Relaxed surfaces of NbMnPd6 (P4/mmm)

Miller indices refer to the conventional cell with roughly a = 3.9 Å, c = 7.9 Å. A slab's termination, or an adsorbate's site, needn't be the most stable one. Unless it was free, the lattice is the bulk crystal's, which may come from another functional.

A (112) slab (10 Mn, 10 Nb and 60 Pd atoms), relaxed in r2SCAN:
80
Lattice="11.0725 0 0 5.415 9.658 0 0 0 23.8969" pbc="T T F"
Pd 5.557 0.015 7.423
Pd 8.35 0.03 7.438
Pd 6.939 2.437 7.44
Pd 9.681 2.429 7.364
Pd 12.377 2.391 7.399
Pd 2.728 4.844 7.423
Pd 10.966 4.8 7.399
Pd 5.521 4.859 7.438
Pd 9.549 7.22 7.399
Pd 4.11 7.266 7.44
Pd 6.852 7.258 7.364
Pd 8.137 9.629 7.399
Mn 4.155 2.432 7.525
Mn 12.399 7.261 7.525
Nb 8.197 4.803 7.625
Nb 16.441 9.632 7.625
Nb 11.087 3.252 9.569
Nb 8.258 8.081 9.569
Pd 1.422 0.835 9.669
Pd 4.158 0.8 9.704
Mn 6.935 0.82 9.673
Pd 9.748 0.858 9.698
Pd 2.731 3.238 9.703
Pd 5.544 3.248 9.677
Pd 8.343 3.257 9.699
Mn 4.106 5.649 9.673
Pd 12.401 5.629 9.704
Pd 6.92 5.687 9.698
Pd 9.666 5.664 9.669
Pd 5.514 8.086 9.699
Pd 10.975 8.067 9.703
Pd 13.788 8.077 9.677
Nb 2.829 1.657 11.948
Pd 8.365 1.657 11.948
Pd 11.163 1.68 11.928
Mn 6.951 4.072 11.948
Pd 9.754 4.088 11.927
Pd 12.487 4.072 11.948
Pd 5.536 6.486 11.948
Pd 8.335 6.509 11.928
Nb 11.072 6.486 11.948
Pd 6.925 8.917 11.927
Pd 9.658 8.901 11.948
Mn 15.194 8.901 11.948
Pd 5.567 1.634 11.969
Pd 4.147 4.055 11.97
Pd 13.81 6.463 11.969
Pd 12.391 8.884 11.97
Pd 0.113 0.066 14.22
Pd 2.926 0.076 14.194
Pd 8.387 0.057 14.198
Pd 1.5 2.514 14.193
Pd 4.236 2.479 14.228
Pd 6.981 2.456 14.199
Mn 9.795 2.494 14.224
Pd 5.558 4.886 14.198
Pd 8.357 4.895 14.22
Pd 11.17 4.905 14.194
Pd 4.153 7.285 14.199
Mn 6.967 7.323 14.224
Pd 9.744 7.343 14.193
Pd 12.479 7.308 14.228
Nb 5.643 0.062 14.328
Nb 2.814 4.892 14.328
Nb 5.704 3.34 16.272
Nb 13.948 8.169 16.272
Mn 1.502 0.882 16.372
Mn 9.746 5.711 16.372
Pd 4.353 0.923 16.498
Pd 7.049 0.885 16.533
Pd 9.791 0.877 16.457
Pd 2.936 3.343 16.498
Pd 8.38 3.284 16.459
Pd 11.173 3.299 16.473
Pd 4.22 5.714 16.533
Pd 6.962 5.706 16.457
Pd 12.596 5.752 16.498
Pd 5.551 8.113 16.459
Pd 8.345 8.128 16.473
Pd 11.179 8.172 16.498

A (001) slab (4 Mn, 4 Nb and 24 Pd atoms), relaxed in r2SCAN with the first 16 atoms held:
32
Lattice="3.9573 0 0 0 7.9147 0 0 0 28.292" pbc="T T F"
Nb 0 0 11.262
Pd 1.979 1.979 11.262
Nb 0 3.957 11.262
Pd 1.979 5.936 11.262
Pd 1.979 0 13.159
Pd 0 1.979 13.159
Pd 1.979 3.957 13.159
Pd 0 5.936 13.159
Pd 0 0 15.133
Mn 1.979 1.979 15.133
Pd 0 3.957 15.133
Mn 1.979 5.936 15.133
Pd 1.979 0 17.108
Pd 0 1.979 17.108
Pd 1.979 3.957 17.108
Pd 0 5.936 17.108
Pd 0 0 7.37
Pd 0 3.957 7.37
Mn 1.979 1.979 7.498
Mn 1.979 5.936 7.498
Pd 1.979 0 9.356
Pd 0 1.979 9.356
Pd 1.979 3.957 9.356
Pd 0 5.936 9.356
Nb 0 0 18.999
Pd 1.979 1.979 19.018
Nb 0 3.957 18.999
Pd 1.979 5.936 19.018
Pd 1.979 0 20.851
Pd 0 1.979 20.851
Pd 1.979 3.957 20.851
Pd 0 5.936 20.851

A (100) slab (4 Mn, 4 Nb and 24 Pd atoms), relaxed in r2SCAN with the first 16 atoms held:
32
Lattice="3.9573 0 0 0 7.7432 0 0 0 28.6307" pbc="T T F"
Pd 1.979 0 11.347
Pd 0 1.897 11.347
Mn 1.979 3.872 11.347
Pd 0 5.846 11.347
Nb 0 0 13.326
Pd 1.979 1.897 13.326
Pd 0 3.872 13.326
Pd 1.979 5.846 13.326
Pd 1.979 0 15.305
Pd 0 1.897 15.305
Mn 1.979 3.872 15.305
Pd 0 5.846 15.305
Nb 0 0 17.283
Pd 1.979 1.897 17.283
Pd 0 3.872 17.283
Pd 1.979 5.846 17.283
Pd 1.979 0 7.414
Pd 0 1.957 7.433
Pd 0 5.786 7.433
Mn 1.979 3.872 7.576
Nb 0 0 9.262
Pd 1.979 1.897 9.387
Pd 0 3.872 9.382
Pd 1.979 5.847 9.387
Pd 1.979 0 19.271
Pd 0 1.911 19.279
Mn 1.979 3.872 19.344
Pd 0 5.832 19.279
Nb 0 0 21.062
Pd 0 3.872 21.248
Pd 1.979 1.795 21.294
Pd 1.979 5.948 21.294

A (214) slab (8 Mn, 8 Nb and 48 Pd atoms, net moment 0.3 μB), relaxed in r2SCAN with the first 24 atoms held:
64
Lattice="8.8489 0 0 -3.5396 10.4915 0 0 0 24.6284" pbc="T T F"
Pd 6.194 2.182 10.655
Nb 5.309 4.777 10.681
Pd 4.424 7.371 10.708
Pd 3.54 10.022 10.681
Mn 4.424 0.128 11.335
Pd 3.54 2.779 11.309
Pd 2.655 5.374 11.335
Pd 1.77 7.968 11.361
Pd 1.77 0.725 11.988
Pd 0.885 3.376 11.962
Nb 0 5.971 11.988
Pd -0.885 8.565 12.014
Mn 7.964 1.322 12.641
Pd 7.079 3.973 12.615
Pd 6.194 6.568 12.641
Pd 5.309 9.162 12.667
Pd 5.309 1.919 13.294
Pd 4.424 4.571 13.268
Nb 3.54 7.165 13.294
Pd 2.655 9.759 13.32
Mn 2.655 2.516 13.947
Pd 1.77 5.168 13.921
Pd 0.885 7.762 13.947
Pd 0 10.356 13.973
Pd 0.861 1.855 7.493
Pd -0.016 4.388 7.488
Mn -0.988 7.093 7.647
Pd -1.832 9.653 7.606
Pd 6.174 4.95 8.106
Pd 5.262 7.63 8.084
Pd 4.411 10.295 8.085
Nb 7.163 2.341 8.282
Pd 5.342 0.443 8.681
Pd 4.41 3.014 8.685
Pd 3.547 5.55 8.732
Mn 2.685 8.283 8.789
Nb 1.804 3.559 9.349
Pd 0.102 8.847 9.296
Pd 2.71 0.987 9.358
Pd 0.924 6.206 9.362
Pd -0.868 4.211 10.03
Mn -2.655 9.411 10.046
Pd 0.024 1.584 10.063
Pd -1.772 6.8 10.091
Pd 0.886 0.438 14.54
Pd -0.902 5.775 14.544
Pd -0.032 3.08 14.604
Nb -1.753 8.323 14.705
Pd 7.015 1.043 15.342
Mn 6.177 3.717 15.287
Pd 5.282 6.386 15.254
Pd 4.351 8.976 15.386
Nb 1.693 9.562 15.74
Pd 4.426 1.642 15.922
Pd 3.514 4.285 15.908
Pd 2.661 6.962 15.876
Mn 0.837 4.846 16.445
Pd 1.81 2.228 16.513
Pd 0.021 7.57 16.551
Pd -0.849 10.122 16.635
Nb 0.136 0.34 16.891
Pd -1.675 5.404 17.116
Pd -0.845 2.752 17.197
Pd -2.634 8.197 17.159

A (212) slab (8 Mn, 8 Nb and 48 Pd atoms, net moment 0.3 μB), relaxed in r2SCAN with the first 24 atoms held:
64
Lattice="8.6958 0 0 1.8009 8.6637 0 0 0 26.884" pbc="T T F"
Pd 1.647 1.465 11.43
Pd 8.584 3.638 11.414
Nb 6.895 5.797 11.43
Pd 5.206 7.956 11.446
Pd 7.684 1.114 12.219
Pd 5.994 3.273 12.235
Mn 2.547 7.605 12.235
Pd 4.305 5.432 12.251
Nb 5.094 0.749 13.04
Pd 1.647 5.081 13.04
Pd 8.584 7.254 13.024
Pd 3.405 2.907 13.056
Mn 0.746 2.556 13.844
Pd 7.684 4.729 13.828
Pd 5.994 6.888 13.844
Pd 2.504 0.383 13.86
Pd 8.541 0.032 14.649
Pd 6.783 2.205 14.633
Nb 5.094 4.364 14.649
Pd 3.405 6.523 14.665
Pd 7.684 8.345 15.438
Pd 4.194 1.84 15.454
Pd 2.504 3.998 15.47
Mn 9.442 6.172 15.454
Pd 7.726 0.998 7.466
Pd 6.04 3.187 7.523
Pd 2.583 7.556 7.486
Mn 4.262 5.34 7.639
Pd 5.157 0.685 8.218
Pd 3.41 2.883 8.238
Pd 1.67 5.068 8.246
Nb 8.796 7.273 8.41
Pd 0.785 2.564 9.009
Pd 7.78 4.753 8.96
Pd 6.106 6.866 8.97
Mn 2.519 0.405 9.054
Nb 6.901 2.19 9.75
Pd 3.452 6.533 9.829
Pd 8.608 0.039 9.868
Pd 5.223 4.347 9.871
Pd 4.319 1.823 10.642
Mn 2.547 3.972 10.614
Pd 9.484 6.16 10.646
Pd 7.778 8.316 10.616
Pd 1.6 1.472 16.246
Pd 6.79 5.838 16.236
Pd 8.56 3.671 16.265
Nb 5.135 8.011 16.331
Pd 5.868 3.296 17.021
Pd 2.472 7.627 16.999
Mn 7.627 1.16 17.065
Pd 4.181 5.457 17.055
Nb 3.273 2.895 17.8
Pd 4.972 0.807 17.918
Pd 1.619 5.108 17.983
Pd 8.521 7.209 17.975
Pd 0.779 2.587 18.644
Mn 7.631 4.693 18.574
Pd 2.433 0.411 18.718
Pd 5.835 6.909 18.681
Nb 3.245 6.658 19.187
Pd 8.533 0.033 19.375
Pd 6.832 2.304 19.372
Pd 4.822 4.334 19.389

A (214) slab (8 Mn, 8 Nb and 48 Pd atoms, net moment 0.4 μB), relaxed in r2SCAN with the first 28 atoms held:
64
Lattice="8.8489 0 0 -3.5396 10.4915 0 0 0 25.2034" pbc="T T F"
Pd 5.309 1.919 10.629
Pd 4.424 4.571 10.603
Nb 3.54 7.165 10.629
Pd 2.655 9.759 10.655
Mn 2.655 2.516 11.282
Pd 1.77 5.168 11.256
Pd 0.885 7.762 11.282
Pd 0 10.356 11.309
Pd 0 3.113 11.936
Pd -0.885 5.765 11.91
Nb -1.77 8.359 11.936
Pd 0.885 0.462 11.962
Pd 7.079 1.059 12.615
Mn 6.194 3.71 12.589
Pd 5.309 6.362 12.563
Pd 4.424 8.956 12.589
Pd 3.54 4.308 13.242
Pd 2.655 6.959 13.216
Nb 1.77 9.553 13.242
Pd 4.424 1.656 13.268
Pd 1.77 2.253 13.921
Mn 0.885 4.905 13.895
Pd 0 7.556 13.869
Pd -0.885 10.15 13.895
Nb 0 0.256 14.548
Pd -1.77 5.502 14.548
Pd -2.655 8.153 14.522
Pd -0.885 2.85 14.574
Pd -1.702 6.487 7.531
Pd 6.169 2.281 8.049
Pd 4.43 7.326 8.092
Pd 3.446 10.124 8.095
Nb 5.278 4.711 8.28
Pd 2.635 5.403 8.606
Pd 3.512 2.802 8.672
Pd 1.778 7.947 8.696
Mn 4.462 0.177 8.764
Pd 1.795 0.76 9.323
Pd 0.889 3.4 9.309
Pd -0.887 8.571 9.33
Nb 0.064 5.965 9.408
Mn 7.979 1.319 9.947
Pd 7.135 3.989 9.925
Pd 6.208 6.593 9.997
Pd 5.319 9.181 9.984
Pd 3.545 8.719 15.13
Pd 6.172 0.821 15.195
Pd 5.275 3.456 15.167
Mn 4.393 6.101 15.247
Nb 3.495 1.465 15.876
Pd 2.608 4.083 15.854
Pd 0.833 9.314 15.863
Pd 1.727 6.681 15.966
Mn -0.915 7.241 16.432
Pd -0.034 4.603 16.534
Pd -1.791 9.97 16.495
Pd 0.918 2.037 16.554
Nb 6.991 2.686 16.939
Pd 7.993 0.102 17.118
Pd 6.184 5.24 17.12
Pd 5.296 7.859 17.124
Mn 2.74 8.518 17.548
Pd 5.322 0.636 17.747
Pd 4.444 3.147 17.72

A (111) slab (8 Mn, 8 Nb and 48 Pd atoms), relaxed in r2SCAN with the first 24 atoms held:
64
Lattice="8.6958 0 0 3.6019 10.5977 0 0 0 24.662" pbc="T T F"
Pd 0.789 1.21 10.666
Pd 1.689 3.859 10.666
Pd 2.59 6.508 10.666
Pd 3.49 9.158 10.666
Nb 6.895 0.612 11.338
Pd 7.795 3.262 11.338
Nb 8.696 5.911 11.338
Pd 9.596 8.56 11.338
Pd 4.305 0.015 12.009
Pd 5.206 2.664 12.009
Pd 6.106 5.313 12.009
Pd 7.006 7.963 12.009
Mn 2.547 2.09 12.653
Pd 3.447 4.739 12.653
Mn 4.348 7.389 12.653
Pd 5.248 10.038 12.653
Pd 8.584 1.516 13.298
Pd 9.485 4.165 13.298
Pd 10.385 6.815 13.298
Pd 11.286 9.464 13.298
Pd 5.994 0.918 13.969
Nb 6.895 3.568 13.969
Pd 7.795 6.217 13.969
Nb 8.696 8.866 13.969
Pd 5.17 4.151 7.495
Pd 6.971 9.449 7.495
Mn 4.295 1.495 7.6
Mn 6.096 6.794 7.6
Pd 1.646 0.916 8.067
Pd 2.548 3.57 8.068
Pd 3.447 6.215 8.067
Pd 4.349 8.869 8.068
Pd 7.752 0.321 8.686
Pd 9.553 5.62 8.686
Nb 8.781 2.926 8.851
Nb 10.582 8.225 8.851
Pd 6.15 2.367 9.333
Pd 7.035 4.972 9.332
Pd 7.951 7.666 9.333
Pd 8.836 10.271 9.332
Pd 3.445 1.785 10.032
Mn 4.361 4.429 9.993
Pd 5.246 7.084 10.032
Mn 6.162 9.728 9.993
Pd 3.366 0.336 14.584
Pd 4.265 2.982 14.584
Pd 5.167 5.635 14.584
Pd 6.066 8.281 14.584
Mn 2.526 5.055 15.258
Mn 4.327 10.354 15.258
Pd 1.6 2.413 15.364
Pd 3.401 7.712 15.364
Pd 7.64 1.838 15.944
Pd 8.539 4.486 15.945
Pd 9.441 7.136 15.944
Pd 10.34 9.785 15.945
Nb 5 1.258 16.38
Nb 6.801 6.557 16.38
Pd 6.02 3.864 16.586
Pd 7.821 9.162 16.586
Pd 2.572 0.622 17.187
Pd 3.459 3.245 17.187
Pd 4.373 5.921 17.187
Pd 5.26 8.544 17.187

A (102) slab (4 Mn, 4 Nb and 24 Pd atoms, net moment 0.3 μB), relaxed in r2SCAN with the first 16 atoms held:
32
Lattice="3.9573 0 0 0 11.0725 0 0 0 24.5213" pbc="T T F"
Pd 0 2.674 10.213
Nb 0 5.415 10.185
Pd 0 8.156 10.157
Pd 0 10.951 10.185
Pd 1.979 6.742 11.541
Pd 1.979 1.259 11.596
Pd 1.979 4.001 11.569
Mn 1.979 9.537 11.569
Pd 0 5.327 12.925
Nb 0 2.586 12.952
Pd 0 8.122 12.952
Pd 0 10.918 12.98
Pd 1.979 1.172 14.336
Pd 1.979 3.913 14.309
Mn 1.979 6.708 14.336
Pd 1.979 9.503 14.364
Pd 0 10.901 7.405
Pd 0 2.605 7.494
Pd 0 5.537 7.495
Nb 0 8.293 7.678
Pd 1.979 6.876 8.642
Pd 1.979 9.603 8.717
Mn 1.979 1.331 8.756
Pd 1.979 4.125 8.823
Pd 0 2.494 15.737
Pd 0 8.08 15.736
Nb 0 10.775 15.737
Pd 0 5.271 15.795
Mn 1.979 3.948 16.919
Pd 1.979 1.082 17.049
Pd 1.979 6.674 16.957
Pd 1.979 9.479 17.052

A (210) slab (6 Mn, 6 Nb and 36 Pd atoms, net moment 0.2 μB), relaxed in r2SCAN with the first 16 atoms held:
48
Lattice="7.7432 0 0 0 8.8489 0 0 0 24.5138" pbc="T T F"
Pd 0 0.885 10.93
Mn 3.872 0.885 10.93
Pd 1.897 5.309 10.93
Pd 5.846 5.309 10.93
Pd 1.897 2.655 11.814
Pd 5.846 2.655 11.814
Nb 0 7.079 11.814
Pd 3.872 7.079 11.814
Pd 1.897 0 12.699
Pd 5.846 0 12.699
Pd 0 4.424 12.699
Mn 3.872 4.424 12.699
Nb 0 1.77 13.584
Pd 3.872 1.77 13.584
Pd 1.897 6.194 13.584
Pd 5.846 6.194 13.584
Pd 0 2.553 7.477
Pd 1.728 7.262 7.456
Pd 6.016 7.262 7.456
Mn 3.872 2.589 7.615
Pd 3.872 8.812 8.22
Pd 1.94 4.425 8.266
Pd 5.803 4.425 8.266
Nb 0 0.048 8.413
Pd 1.944 1.732 9.155
Pd 5.799 1.732 9.155
Pd 0 6.136 9.178
Mn 3.872 6.226 9.17
Nb 0 3.557 9.957
Pd 3.872 3.586 10.047
Pd 1.912 7.968 10.072
Pd 5.832 7.968 10.072
Pd 0 7.957 14.447
Pd 1.891 3.535 14.47
Pd 5.852 3.535 14.47
Mn 3.872 7.95 14.515
Nb 0 5.306 15.307
Pd 1.915 0.896 15.351
Pd 5.828 0.896 15.351
Pd 3.872 5.341 15.488
Mn 3.872 2.644 16.146
Pd 1.818 7.14 16.281
Pd 5.925 7.14 16.281
Pd 0 2.526 16.366
Nb 0 0.042 16.839
Pd 3.872 0.023 17.018
Pd 1.73 4.51 17
Pd 6.013 4.51 17

A (101) slab (6 Mn, 6 Nb and 36 Pd atoms), relaxed in r2SCAN with the first 20 atoms held:
48
Lattice="7.9147 0 0 0 8.6958 0 0 0 25.3514" pbc="T T F"
Pd 1.979 2.701 10.914
Pd 5.936 2.701 10.914
Pd 0 7.049 10.914
Pd 3.957 7.049 10.914
Pd 0 1.012 11.777
Pd 3.957 1.012 11.777
Pd 1.979 5.291 11.812
Pd 5.936 5.291 11.812
Nb 0 3.602 12.676
Nb 3.957 3.602 12.676
Mn 1.979 7.95 12.676
Mn 5.936 7.95 12.676
Pd 1.979 1.913 13.539
Pd 5.936 1.913 13.539
Pd 0 6.192 13.574
Pd 3.957 6.192 13.574
Pd 0 0.154 14.438
Pd 3.957 0.154 14.438
Pd 1.979 4.502 14.438
Pd 5.936 4.502 14.438
Pd 0 5.342 7.584
Pd 3.957 5.342 7.584
Pd 1.979 3.416 8.337
Pd 5.936 3.416 8.337
Pd 0 8.026 8.314
Pd 3.957 8.026 8.314
Mn 1.979 6.164 9.131
Mn 5.936 6.164 9.131
Nb 0 1.781 9.241
Nb 3.957 1.781 9.241
Pd 1.979 0.145 9.963
Pd 5.936 0.145 9.963
Pd 0 4.369 10.086
Pd 3.957 4.369 10.086
Pd 0 2.793 15.349
Pd 3.957 2.793 15.349
Pd 1.979 7.1 15.313
Pd 5.936 7.1 15.313
Mn 1.979 1.02 16.115
Mn 5.936 1.02 16.115
Nb 0 5.445 16.204
Nb 3.957 5.445 16.204
Pd 1.979 3.719 17.037
Pd 5.936 3.719 17.037
Pd 0 8.023 17.03
Pd 3.957 8.023 17.03
Pd 1.979 6.255 17.864
Pd 5.936 6.255 17.864

A (101) slab (6 Mn, 6 Nb and 36 Pd atoms), relaxed in r2SCAN with the first 16 atoms held:
48
Lattice="7.9147 0 0 0 8.6958 0 0 0 24.488" pbc="T T F"
Pd 1.979 2.701 10.914
Pd 5.936 2.701 10.914
Pd 0 7.049 10.914
Pd 3.957 7.049 10.914
Pd 0 1.012 11.777
Pd 3.957 1.012 11.777
Pd 1.979 5.291 11.812
Pd 5.936 5.291 11.812
Nb 0 3.602 12.676
Nb 3.957 3.602 12.676
Mn 1.979 7.95 12.676
Mn 5.936 7.95 12.676
Pd 1.979 1.913 13.539
Pd 5.936 1.913 13.539
Pd 0 6.192 13.574
Pd 3.957 6.192 13.574
Pd 1.979 0.992 7.484
Pd 5.936 0.992 7.484
Pd 0 5.314 7.547
Pd 3.957 5.314 7.547
Pd 1.979 3.546 8.329
Pd 5.936 3.546 8.329
Pd 0 7.922 8.305
Pd 3.957 7.922 8.305
Nb 0 1.804 9.115
Nb 3.957 1.804 9.115
Mn 1.979 6.18 9.117
Mn 5.936 6.18 9.117
Pd 1.979 0.112 10.035
Pd 5.936 0.112 10.035
Pd 0 4.382 10.097
Pd 3.957 4.382 10.097
Pd 1.979 4.475 14.447
Pd 5.936 4.475 14.447
Pd 0 0.165 14.469
Pd 3.957 0.165 14.469
Pd 0 2.807 15.412
Pd 3.957 2.807 15.412
Pd 1.979 7.056 15.403
Pd 5.936 7.056 15.403
Mn 1.979 1.014 16.107
Mn 5.936 1.014 16.107
Nb 0 5.458 16.062
Nb 3.957 5.458 16.062
Pd 0 7.878 17.045
Pd 3.957 7.878 17.045
Pd 1.979 3.95 17.066
Pd 5.936 3.95 17.066

A (320) slab (10 Mn, 10 Nb and 60 Pd atoms, net moment 0.5 μB), relaxed in r2SCAN with the first 32 atoms held:
80
Lattice="7.7432 0 0 0 14.2684 0 0 0 25.2069" pbc="T T F"
Pd 1.897 0.549 10.683
Pd 5.846 0.549 10.683
Nb 0 7.683 10.683
Pd 3.872 7.683 10.683
Pd 1.897 3.293 11.231
Pd 5.846 3.293 11.231
Pd 0 10.427 11.231
Mn 3.872 10.427 11.231
Pd 1.897 6.037 11.78
Pd 5.846 6.037 11.78
Nb 0 13.171 11.78
Pd 3.872 13.171 11.78
Pd 0 1.646 12.329
Mn 3.872 1.646 12.329
Pd 1.897 8.781 12.329
Pd 5.846 8.781 12.329
Nb 0 4.39 12.878
Pd 3.872 4.39 12.878
Pd 1.897 11.524 12.878
Pd 5.846 11.524 12.878
Pd 1.897 0 13.427
Pd 5.846 0 13.427
Pd 0 7.134 13.427
Mn 3.872 7.134 13.427
Pd 1.897 2.744 13.975
Pd 5.846 2.744 13.975
Nb 0 9.878 13.975
Pd 3.872 9.878 13.975
Pd 1.897 5.488 14.524
Pd 5.846 5.488 14.524
Pd 0 12.622 14.524
Mn 3.872 12.622 14.524
Pd 3.872 5.467 7.515
Pd 1.776 12.45 7.488
Pd 5.967 12.45 7.488
Nb 0 5.536 7.68
Pd 1.823 1.118 8.001
Pd 5.92 1.118 8.001
Pd 0 8.239 7.984
Mn 3.872 8.18 8.074
Pd 1.8 3.847 8.444
Pd 5.943 3.847 8.444
Pd 3.872 10.967 8.44
Nb 0 10.992 8.64
Pd 1.897 6.597 9.011
Pd 5.846 6.597 9.011
Pd 0 13.706 9.061
Mn 3.872 13.707 9.067
Pd 3.872 2.215 9.451
Pd 1.915 9.358 9.534
Pd 5.828 9.358 9.534
Nb 0 2.144 9.583
Mn 3.872 4.916 10.095
Pd 0 4.929 10.157
Pd 1.929 12.059 10.171
Pd 5.814 12.059 10.171
Pd 3.872 1.136 15.057
Pd 1.869 8.245 15.076
Pd 5.874 8.245 15.076
Nb 0 1.107 15.161
Pd 0 3.789 15.636
Mn 3.872 3.86 15.594
Pd 1.933 10.981 15.633
Pd 5.81 10.981 15.633
Nb 0 6.498 16.145
Pd 1.938 13.678 16.171
Pd 5.805 13.678 16.171
Pd 3.872 6.618 16.3
Mn 3.872 9.301 16.607
Pd 1.934 2.164 16.722
Pd 5.809 2.164 16.722
Pd 0 9.533 16.816
Nb 0 12.13 17.001
Pd 1.885 4.924 17.189
Pd 5.858 4.924 17.189
Pd 3.872 12.026 17.248
Mn 3.872 0.441 17.591
Pd 1.685 7.618 17.693
Pd 6.058 7.618 17.693
Pd 0 0.429 17.753

A (320) slab (10 Mn, 10 Nb and 60 Pd atoms, net moment 0.5 μB), relaxed in r2SCAN with the first 28 atoms held:
80
Lattice="7.7432 0 0 0 14.2684 0 0 0 25.7557" pbc="T T F"
Nb 0 4.39 11.231
Pd 3.872 4.39 11.231
Pd 1.897 11.524 11.231
Pd 5.846 11.524 11.231
Pd 1.897 0 11.78
Pd 5.846 0 11.78
Pd 0 7.134 11.78
Mn 3.872 7.134 11.78
Pd 1.897 2.744 12.329
Pd 5.846 2.744 12.329
Nb 0 9.878 12.329
Pd 3.872 9.878 12.329
Pd 1.897 5.488 12.878
Pd 5.846 5.488 12.878
Pd 0 12.622 12.878
Mn 3.872 12.622 12.878
Nb 0 1.098 13.427
Pd 3.872 1.098 13.427
Pd 1.897 8.232 13.427
Pd 5.846 8.232 13.427
Pd 0 3.841 13.975
Mn 3.872 3.841 13.975
Pd 1.897 10.976 13.975
Pd 5.846 10.976 13.975
Nb 0 6.585 14.524
Pd 3.872 6.585 14.524
Pd 1.897 13.72 14.524
Pd 5.846 13.72 14.524
Pd 0 13.815 7.46
Mn 3.872 13.808 7.623
Pd 3.872 2.222 7.98
Pd 1.761 9.159 8.031
Pd 5.982 9.159 8.031
Nb 0 2.084 8.209
Pd 0 4.968 8.538
Pd 1.937 12.058 8.476
Pd 5.806 12.058 8.476
Mn 3.872 4.936 8.633
Pd 1.933 0.569 9.047
Pd 5.81 0.569 9.047
Pd 3.872 7.676 8.987
Nb 0 7.688 9.175
Pd 1.891 3.306 9.531
Pd 5.852 3.306 9.531
Mn 3.872 10.379 9.604
Pd 0 10.465 9.591
Pd 1.915 6.064 10.089
Pd 5.828 6.064 10.089
Nb 0 13.13 10.052
Pd 3.872 13.114 10.143
Pd 0 1.653 10.698
Mn 3.872 1.663 10.666
Pd 1.917 8.77 10.714
Pd 5.827 8.77 10.714
Pd 0 9.339 15.049
Pd 1.943 2.213 15.05
Pd 5.8 2.213 15.05
Mn 3.872 9.355 15.111
Pd 1.877 4.954 15.623
Pd 5.866 4.954 15.623
Nb 0 12.091 15.616
Pd 3.872 12.047 15.743
Mn 3.872 0.527 16.133
Pd 0 0.567 16.147
Pd 1.924 7.692 16.168
Pd 5.819 7.692 16.168
Nb 0 3.205 16.663
Pd 1.818 10.398 16.765
Pd 5.925 10.398 16.765
Pd 3.872 3.351 16.859
Mn 3.872 6.06 17.172
Pd 1.8 13.102 17.194
Pd 5.943 13.102 17.194
Pd 0 6.218 17.363
Nb 0 8.73 17.536
Pd 1.911 1.618 17.71
Pd 5.832 1.618 17.71
Pd 3.872 8.777 17.716
Pd 1.665 4.305 18.239
Pd 6.078 4.305 18.239

A (103) slab (10 Mn, 10 Nb and 60 Pd atoms), relaxed in r2SCAN with the first 32 atoms held:
80
Lattice="7.9147 0 0 0 14.174 0 0 0 26.0975" pbc="T T F"
Pd 0 7.25 11.141
Pd 3.957 7.25 11.141
Pd 1.979 0.121 11.206
Pd 5.936 0.121 11.206
Pd 0 4.514 11.714
Pd 3.957 4.514 11.714
Pd 1.979 11.601 11.714
Pd 5.936 11.601 11.714
Pd 1.979 8.908 12.222
Pd 5.936 8.908 12.222
Pd 0 1.778 12.287
Pd 3.957 1.778 12.287
Mn 1.979 6.172 12.795
Mn 5.936 6.172 12.795
Nb 0 13.259 12.795
Nb 3.957 13.259 12.795
Pd 0 10.565 13.303
Pd 3.957 10.565 13.303
Pd 1.979 3.436 13.367
Pd 5.936 3.436 13.367
Pd 1.979 0.742 13.876
Pd 5.936 0.742 13.876
Pd 0 7.829 13.876
Pd 3.957 7.829 13.876
Pd 0 5.093 14.448
Pd 3.957 5.093 14.448
Pd 1.979 12.222 14.384
Pd 5.936 12.222 14.384
Nb 0 2.399 14.957
Nb 3.957 2.399 14.957
Mn 1.979 9.486 14.957
Mn 5.936 9.486 14.957
Pd 0 12.207 7.508
Pd 3.957 12.207 7.508
Pd 0 9.293 8.019
Pd 3.957 9.293 8.019
Mn 1.979 13.64 8.556
Mn 5.936 13.64 8.556
Nb 0 6.629 8.741
Nb 3.957 6.629 8.741
Pd 0 3.969 8.995
Pd 3.957 3.969 8.995
Pd 1.979 10.931 9.047
Pd 5.936 10.931 9.047
Pd 1.979 8.202 9.412
Pd 5.936 8.202 9.412
Pd 0 1.221 9.481
Pd 3.957 1.221 9.481
Pd 1.979 5.536 9.995
Pd 5.936 5.536 9.995
Pd 0 12.64 10.164
Pd 3.957 12.64 10.164
Mn 1.979 2.818 10.589
Mn 5.936 2.818 10.589
Nb 0 9.988 10.609
Nb 3.957 9.988 10.609
Pd 1.979 6.751 15.49
Pd 5.936 6.751 15.49
Pd 0 13.9 15.513
Pd 3.957 13.9 15.513
Pd 1.979 4.032 16.021
Pd 5.936 4.032 16.021
Pd 0 11.193 16.114
Pd 3.957 11.193 16.114
Pd 1.979 1.371 16.566
Pd 5.936 1.371 16.566
Pd 0 8.413 16.589
Pd 3.957 8.413 16.589
Mn 1.979 12.725 16.954
Mn 5.936 12.725 16.954
Nb 0 5.774 17.084
Nb 3.957 5.774 17.084
Pd 1.979 10.033 17.506
Pd 5.936 10.033 17.506
Pd 0 3.047 17.571
Pd 3.957 3.047 17.571
Pd 1.979 7.31 18.136
Pd 5.936 7.31 18.136
Pd 1.979 4.689 18.606
Pd 5.936 4.689 18.606
